Relaxed structures: In5As3S3

In In5As3S3, a fraction x of the S atoms was replaced by O. Every composition used one cell of 11 atoms with 3 of these sites, and the atoms and the lattice relaxed.

In5As3S3 (Pmm2), relaxed in SOGGA (VASP):
{"group": "Pmm2", "cell": {"a": 4.152, "b": 12.433, "c": 5.933}, "sites": [["As", "1c", 0.5, 0, 0.2631], ["As", "2g", 0, 0.1779, 0.7672], ["In", "1a", 0, 0, 0.9995], ["In", "2g", 0, 0.3475, 0.03], ["In", "2h", 0.5, 0.1763, 0.5049], ["S", "1b", 0, 0.5, 0.7842], ["S", "2h", 0.5, 0.3454, 0.2794]]}

In5As3S3 (Pmm2), relaxed in r2SCAN+D4 (our DFT code):
{"group": "Pmm2", "cell": {"a": 4.175, "b": 12.479, "c": 5.948}, "sites": [["As", "1c", 0.5, 0, 0.2642], ["As", "2g", 0, 0.1775, 0.7677], ["In", "1a", 0, 0, 0.0018], ["In", "2g", 0, 0.3477, 0.0287], ["In", "2h", 0.5, 0.1761, 0.507], ["S", "1b", 0, 0.5, 0.7826], ["S", "2h", 0.5, 0.3441, 0.2773]]}

In5As3S3 (Pmm2), relaxed in HSE12 (our DFT code):
{"group": "Pmm2", "cell": {"a": 4.182, "b": 12.524, "c": 6.009}, "sites": [["As", "1c", 0.5, 0, 0.2626], ["As", "2g", 0, 0.1765, 0.7664], ["In", "1a", 0, 0, 0.002], ["In", "2g", 0, 0.3453, 0.0291], ["In", "2h", 0.5, 0.1738, 0.5077], ["S", "1b", 0, 0.5, 0.7961], ["S", "2h", 0.5, 0.3378, 0.2715]]}

In5As3S2O (Pmm2), relaxed in PBEsol (our DFT code):
{"group": "Pmm2", "cell": {"a": 4.188, "b": 12.089, "c": 6.006}, "sites": [["As", "1c", 0.5, 0, 0.2534], ["As", "2g", 0, 0.1824, 0.7561], ["In", "1a", 0, 0, 0.9936], ["In", "2g", 0, 0.3538, 0.0237], ["In", "2h", 0.5, 0.1798, 0.4976], ["O", "1b", 0, 0.5, 0.8722], ["S", "2h", 0.5, 0.3505, 0.268]]}

In5As3S2O (Pmm2), relaxed in SOGGA (VASP):
{"group": "Pmm2", "cell": {"a": 4.172, "b": 12.067, "c": 5.979}, "sites": [["As", "1c", 0.5, 0, 0.2534], ["As", "2g", 0, 0.1824, 0.7564], ["In", "1a", 0, 0, 0.9928], ["In", "2g", 0, 0.3538, 0.0241], ["In", "2h", 0.5, 0.1798, 0.4969], ["O", "1b", 0, 0.5, 0.8703], ["S", "2h", 0.5, 0.351, 0.2692]]}

In5As3S2O (Pmm2), relaxed in r2SCAN+D4 (our DFT code):
{"group": "Pmm2", "cell": {"a": 4.192, "b": 12.124, "c": 5.988}, "sites": [["As", "1c", 0.5, 0, 0.2542], ["As", "2g", 0, 0.1823, 0.7567], ["In", "1a", 0, 0, 0.9942], ["In", "2g", 0, 0.3542, 0.0222], ["In", "2h", 0.5, 0.1795, 0.4983], ["O", "1b", 0, 0.5, 0.8722], ["S", "2h", 0.5, 0.3496, 0.2674]]}

In5As3S2O (Pmm2), relaxed in HSE12 (our DFT code):
{"group": "Pmm2", "cell": {"a": 4.199, "b": 12.142, "c": 6.036}, "sites": [["As", "1c", 0.5, 0, 0.2531], ["As", "2g", 0, 0.1816, 0.7556], ["In", "1a", 0, 0, 0.9945], ["In", "2g", 0, 0.3527, 0.0221], ["In", "2h", 0.5, 0.1782, 0.4987], ["O", "1b", 0, 0.5, 0.8857], ["S", "2h", 0.5, 0.3448, 0.2619]]}

In5As3SO2 (Pmm2), relaxed in PBEsol (our DFT code):
{"group": "Pmm2", "cell": {"a": 3.953, "b": 12.512, "c": 5.792}, "sites": [["As", "1c", 0.5, 0, 0.2554], ["As", "2g", 0, 0.186, 0.7637], ["In", "1a", 0, 0, 0.9661], ["In", "2g", 0, 0.338, 0.0837], ["In", "2h", 0.5, 0.1823, 0.48], ["O", "2h", 0.5, 0.3051, 0.2342], ["S", "1b", 0, 0.5, 0.8652]]}

In5As3O3 (Pmm2), relaxed in PBEsol (our DFT code):
{"group": "Pmm2", "cell": {"a": 3.963, "b": 12.027, "c": 5.84}, "sites": [["As", "1c", 0.5, 0, 0.2462], ["As", "2g", 0, 0.1928, 0.7526], ["In", "1a", 0, 0, 0.9595], ["In", "2g", 0, 0.3465, 0.0759], ["In", "2h", 0.5, 0.1884, 0.4714], ["O", "1b", 0, 0.5, 0.9581], ["O", "2h", 0.5, 0.3129, 0.2231]]}

In5As3O3 (Pmm2), relaxed in SOGGA (VASP):
{"group": "Pmm2", "cell": {"a": 3.953, "b": 12.025, "c": 5.813}, "sites": [["As", "1c", 0.5, 0, 0.2461], ["As", "2g", 0, 0.1927, 0.7534], ["In", "1a", 0, 0, 0.9584], ["In", "2g", 0, 0.3467, 0.0761], ["In", "2h", 0.5, 0.1879, 0.4713], ["O", "1b", 0, 0.5, 0.9564], ["O", "2h", 0.5, 0.3132, 0.2237]]}
